Relaxed structures: AgMnO2

In AgMnO2, every Ag atom was replaced by Na or Cu. Each began in the structure of AgMnO2, and the atoms and the lattice relaxed within its symmetry.

AgMnO2 (P-1), spin-polarized, relaxed in PBEsol (VASP):
{"group": "P-1", "cell": {"a": 2.863, "b": 3.063, "c": 6.322, "alpha": 100.38, "beta": 90.34, "gamma": 117.11}, "sites": [["Ag", "1a", 0, 0, 0], ["Mn", "1f", 0.5, 0, 0.5], ["O", "2i", 0.1014, 0.2018, 0.3351]]}

AgMnO2 (P-1), spin-polarized, relaxed in r2SCAN (VASP):
{"group": "P-1", "cell": {"a": 2.891, "b": 3.122, "c": 6.353, "alpha": 100.47, "beta": 90.23, "gamma": 117.19}, "sites": [["Ag", "1a", 0, 0, 0], ["Mn", "1f", 0.5, 0, 0.5], ["O", "2i", 0.0999, 0.1983, 0.3354]]}

NaMnO2 (P-1), spin-polarized, relaxed in PBEsol (VASP):
{"group": "P-1", "cell": {"a": 2.831, "b": 3.177, "c": 5.512, "alpha": 78.48, "beta": 75.3, "gamma": 63.65}, "sites": [["Mn", "1h", 0.5, 0.5, 0.5], ["Na", "1a", 0, 0, 0], ["O", "2i", 0.2036, 0.3013, 0.2945]]}

NaMnO2 (P-1), spin-polarized, relaxed in r2SCAN (VASP):
{"group": "P-1", "cell": {"a": 2.856, "b": 3.171, "c": 5.501, "alpha": 78.15, "beta": 75.11, "gamma": 63.34}, "sites": [["Mn", "1h", 0.5, 0.5, 0.5], ["Na", "1a", 0, 0, 0], ["O", "2i", 0.2064, 0.2957, 0.2934]]}

CuMnO2 (P-1), spin-polarized, relaxed in PBEsol (VASP):
{"group": "P-1", "cell": {"a": 2.845, "b": 3.083, "c": 5.872, "alpha": 102.1, "beta": 90.35, "gamma": 116.81}, "sites": [["Cu", "1a", 0, 0, 0], ["Mn", "1f", 0.5, 0, 0.5], ["O", "2i", 0.0941, 0.187, 0.3196]]}

NaMnO2 (P-1), held on the lattice of AgMnO2, spin-polarized, relaxed in PBEsol (VASP):
{"group": "P-1", "cell": {"a": 3.096, "b": 5.057, "c": 6.322, "alpha": 83.93, "beta": 79.42, "gamma": 85.66}, "sites": [["Mn", "1f", 0.5, 0, 0.5], ["Mn", "1g", 0, 0.5, 0.5], ["Na", "2i", 0.2485, 0.2499, 0.9999], ["O", "2i", 0.0921, 0.199, 0.3368], ["O", "2i", 0.4086, 0.3011, 0.6631]]}

NaMnO2 (P-1), held on the lattice of AgMnO2, spin-polarized, relaxed in r2SCAN (VASP):
{"group": "P-1", "cell": {"a": 3.14, "b": 5.134, "c": 6.353, "alpha": 83.81, "beta": 79.39, "gamma": 85.03}, "sites": [["Mn", "1f", 0.5, 0, 0.5], ["Mn", "1g", 0, 0.5, 0.5], ["Na", "2i", 0.2544, 0.2499, 0.0018], ["O", "2i", 0.1025, 0.2022, 0.3345], ["O", "2i", 0.3941, 0.2973, 0.6675]]}
